Relaxed structures: Fm-3m Na2Te(111) on R-3m Ba3V2O8(0001)

4 cells of Na2Te(111) on 3 of Ba3V2O8(0001), with [1-10] along [10-10]; the film is strained by −2.5% and −2.5% in the plane and +1.7% along its normal. The learned potential PET-MAD placed the film on the substrate, for up to three pairs of terminations. DFT then relaxed up to 6 Å on each side of the interface, with the rest of the substrate held and the rest of the film rigid, and the same atoms of each slab alone.

The interface (27 Ba, 40 Na, 72 O, 20 Te and 18 V atoms), relaxed in r2SCAN+rVV10:
177
Lattice="0 9.9606 0 -8.6261 -4.9803 0 0 0 53.76" pbc="T T F"
Ba -5.745 -0.002 6.66
Ba -8.62 4.979 6.66
Ba -2.87 4.979 6.66
O -7.123 -2.504 7.122
O -2.897 0.064 7.108
O -7.234 2.442 7.118
O -1.483 2.442 7.118
O -4.248 2.477 7.122
O -5.773 5.044 7.108
O -0.022 5.044 7.108
O -4.359 7.423 7.118
O -1.373 7.457 7.122
V -2.875 1.658 7.709
V -5.75 6.638 7.709
V 0.001 6.638 7.709
O -5.752 -0.006 9.126
O -2.876 4.974 9.126
O -0.001 9.954 9.126
Ba -8.625 -1.654 9.199
Ba -2.874 -1.654 9.199
Ba -5.75 3.327 9.199
O -8.625 1.642 9.421
O -2.874 1.642 9.421
O -5.749 6.622 9.421
V -5.751 0 10.836
V 0 0 10.836
V -2.876 4.98 10.836
O -7.15 -0.808 11.403
O -4.352 -0.808 11.403
O -1.399 -0.808 11.403
O -5.751 1.616 11.403
O 0 1.615 11.403
O -7.227 4.173 11.403
O -4.274 4.173 11.403
O -1.476 4.173 11.403
O -2.875 6.596 11.403
Ba -5.751 -3.32 11.978
Ba -2.875 1.66 11.978
Ba 0 6.64 11.978
Ba -2.875 -1.66 13.609
Ba -5.751 3.32 13.609
Ba 0 3.32 13.609
O -7.227 -4.173 14.183
O -5.751 -1.615 14.183
O -7.15 0.808 14.183
O -4.352 0.808 14.183
O -1.399 0.808 14.183
O -2.875 3.365 14.183
O -4.274 5.788 14.183
O -1.476 5.788 14.183
O 0 8.345 14.183
V -5.751 0 14.767
V 0 0 14.767
V -2.875 4.98 14.767
O -2.875 -1.66 16.212
O -5.751 3.32 16.212
O 0 3.32 16.212
Ba -5.751 -3.32 16.341
Ba -2.875 1.66 16.341
Ba 0 6.64 16.341
O -5.751 0 16.47
O 0 0 16.47
O -2.875 4.98 16.47
V -2.875 -1.66 17.915
V -5.751 3.32 17.915
V 0 3.32 17.915
O -7.227 -2.468 18.499
O -4.274 -2.468 18.499
O -2.875 -0.045 18.499
O -7.15 2.512 18.499
O -4.352 2.512 18.499
O -1.399 2.512 18.499
O -5.751 4.936 18.499
O 0 4.936 18.499
O -1.476 7.493 18.499
Ba -5.751 0 19.073
Ba 0 0 19.073
Ba -2.875 4.98 19.073
Ba -5.751 -3.32 20.704
Ba -2.875 1.66 20.704
Ba 0 6.64 20.704
O -7.227 -0.852 21.279
O -4.274 -0.852 21.279
O -1.476 -0.852 21.279
O -5.751 1.705 21.279
O 0 1.705 21.279
O -7.15 4.128 21.279
O -4.352 4.128 21.279
O -1.399 4.128 21.279
O -2.875 6.685 21.279
V -2.876 -1.66 21.857
V -5.75 3.321 21.857
V 0 3.32 21.857
O -8.62 1.658 23.23
O -2.866 1.658 23.314
Ba -8.614 -4.932 23.427
O -5.744 -3.315 23.363
Ba -5.722 -0.04 23.427
Ba -2.926 4.973 23.427
O -8.609 -1.704 23.558
O -2.918 -1.65 23.558
O -5.716 3.355 23.558
V -8.624 1.66 24.921
V -2.873 1.66 25.016
V -5.75 -3.319 25.067
O -7.22 0.856 25.476
O -1.398 5.825 25.472
O -0.006 8.259 25.473
O -1.5 0.821 25.601
O -4.289 0.888 25.594
O -2.836 3.271 25.596
O -5.828 -1.724 25.689
O -7.094 5.776 25.682
O -4.33 5.909 25.688
Ba -5.771 3.276 26.151
Ba -0.027 3.363 26.153
Ba -2.822 8.303 26.153
Na -5.86 0.146 27.176
Na -2.692 5.005 27.173
Na -0.066 9.791 27.174
Na -5.744 6.642 28.413
Te -8.622 1.66 28.794
Te -8.585 -3.108 29.291
Te -4.142 -0.962 29.292
Te -4.508 4.073 29.29
Na -2.868 1.662 30.143
Na -7.132 -0.612 30.305
Na -7.396 4.087 30.305
Na -2.709 6.49 30.305
Na -8.62 1.662 32.318
Na -8.62 -3.289 32.359
Na -4.281 -0.841 32.359
Na -4.332 4.137 32.358
Te -7.182 -0.828 33.442
Te -2.869 1.663 33.442
Te -7.182 4.153 33.442
Te -2.869 6.643 33.442
Na -5.745 -3.316 34.533
Na -1.432 -0.826 34.533
Na -5.745 1.664 34.533
Na -1.432 4.154 34.533
Na -7.18 -0.828 36.593
Na -2.867 1.663 36.593
Na -7.18 4.153 36.593
Na -2.867 6.643 36.593
Te -5.744 1.663 37.683
Te -1.431 4.153 37.683
Te -5.744 6.643 37.683
Te -1.431 9.133 37.683
Na -8.62 -3.316 38.774
Na -4.307 -0.826 38.774
Na -8.62 1.664 38.774
Na -4.307 4.154 38.774
Na -5.742 1.662 40.835
Na -1.429 4.153 40.835
Na -5.742 6.643 40.835
Na -1.429 9.133 40.835
Te -8.62 -3.318 41.925
Te -4.306 -0.828 41.925
Te -8.62 1.663 41.925
Te -4.306 4.153 41.925
Na -7.187 -0.829 43.02
Na -2.873 1.661 43.02
Na -7.187 4.151 43.02
Na -2.873 6.641 43.02
Na -8.61 -3.313 45.055
Na -4.297 -0.822 45.055
Na -8.61 1.668 45.055
Na -4.297 4.158 45.055
Te -7.177 -0.825 46.196
Te -2.864 1.665 46.196
Te -7.177 4.155 46.196
Te -2.864 6.645 46.196
Na -5.741 -3.315 47.149
Na -1.428 -0.824 47.149
Na -5.741 1.666 47.149
Na -1.428 4.156 47.149

The strained slab of Fm-3m Na2Te(111) alone (40 Na and 20 Te atoms), relaxed in r2SCAN+rVV10:
60
Lattice="0 9.9606 0 -8.6261 -4.9803 0 0 0 32" pbc="T T F"
Na -5.74 -3.313 6.543
Na -5.739 1.67 6.547
Na -1.425 4.159 6.547
Na -1.421 9.134 6.547
Te -8.614 -3.316 7.487
Te -4.303 -0.823 7.491
Te -8.617 1.666 7.494
Te -4.301 4.157 7.487
Na -7.178 -0.825 8.619
Na -2.866 1.665 8.625
Na -7.18 4.155 8.618
Na -2.867 6.641 8.62
Na -8.617 -3.317 10.653
Na -4.306 -0.826 10.654
Na -8.617 1.664 10.651
Na -4.304 4.155 10.653
Te -7.179 -0.825 11.75
Te -2.865 1.665 11.75
Te -7.179 4.155 11.75
Te -2.865 6.646 11.75
Na -5.742 -3.314 12.841
Na -1.429 -0.824 12.841
Na -5.742 1.666 12.841
Na -1.429 4.157 12.841
Na -7.177 -0.825 14.902
Na -2.864 1.665 14.902
Na -7.177 4.155 14.902
Na -2.864 6.646 14.902
Te -5.741 -3.315 15.992
Te -1.428 -0.825 15.992
Te -5.741 1.665 15.992
Te -1.428 4.155 15.992
Na -8.617 -3.314 17.083
Na -4.304 -0.824 17.083
Na -8.617 1.667 17.083
Na -4.304 4.157 17.083
Na -5.739 1.665 19.143
Na -1.426 4.155 19.143
Na -5.739 6.646 19.143
Na -1.426 9.136 19.143
Te -8.616 -3.315 20.233
Te -4.303 -0.825 20.233
Te -8.616 1.665 20.233
Te -4.303 4.155 20.233
Na -7.183 -0.827 21.328
Na -2.87 1.663 21.328
Na -7.183 4.154 21.328
Na -2.87 6.644 21.328
Na -8.607 -3.31 23.363
Na -4.294 -0.82 23.363
Na -8.607 1.67 23.363
Na -4.294 4.161 23.363
Te -7.173 -0.823 24.504
Te -2.86 1.667 24.504
Te -7.173 4.158 24.504
Te -2.86 6.648 24.504
Na -5.738 -3.312 25.457
Na -1.425 -0.822 25.457
Na -5.738 1.668 25.457
Na -1.425 4.159 25.457
